Relaxed crystal structures

Sc2In3 (P4/m), relaxed in r2SCAN:
{"group": "P4/m", "cell": {"a": 7.149, "c": 4.421}, "sites": [["Sc", "4j", 0.1967, 0.3762, 0], ["In", "1a", 0, 0, 0], ["In", "1d", 0.5, 0.5, 0.5], ["In", "4k", 0.104, 0.6841, 0.5]]}

Sc2In3 (P4/m), relaxed in PBEsol:
{"group": "P4/m", "cell": {"a": 7.084, "c": 4.365}, "sites": [["Sc", "4j", 0.1971, 0.377, 0], ["In", "1a", 0, 0, 0], ["In", "1d", 0.5, 0.5, 0.5], ["In", "4k", 0.1036, 0.685, 0.5]]}

Sc2Ni3 (I4/mmm), relaxed in r2SCAN:
{"group": "I4/mmm", "cell": {"a": 3.153, "c": 14.557}, "sites": [["Sc", "4e", 0, 0, 0.3917], ["Ni", "2a", 0, 0, 0], ["Ni", "4e", 0, 0, 0.2073]]}

Sc2Zn3 (Cmcm), relaxed in r2SCAN:
{"group": "Cmcm", "cell": {"a": 3.254, "b": 25.725, "c": 4.284}, "sites": [["Sc", "4c", 0, 0.0739, 0.25], ["Sc", "4c", 0, 0.7879, 0.25], ["Zn", "4c", 0, 0.3802, 0.25], ["Zn", "4c", 0, 0.4764, 0.25], ["Zn", "4c", 0, 0.6729, 0.25]]}

Sc2Zn3 (I4/mmm), relaxed in r2SCAN:
{"group": "I4/mmm", "cell": {"a": 3.293, "c": 16.204}, "sites": [["Sc", "4e", 0, 0, 0.3986], ["Zn", "2a", 0, 0, 0], ["Zn", "4e", 0, 0, 0.2096]]}

Li3Sc2 (I4/mmm), relaxed in r2SCAN:
{"group": "I4/mmm", "cell": {"a": 3.433, "c": 18.02}, "sites": [["Sc", "4e", 0, 0, 0.4046], ["Li", "2a", 0, 0, 0], ["Li", "4e", 0, 0, 0.2087]]}

Sc2Cu3 (I4/mmm), relaxed in r2SCAN:
{"group": "I4/mmm", "cell": {"a": 3.247, "c": 14.915}, "sites": [["Sc", "4e", 0, 0, 0.3927], ["Cu", "2a", 0, 0, 0], ["Cu", "4e", 0, 0, 0.2104]]}
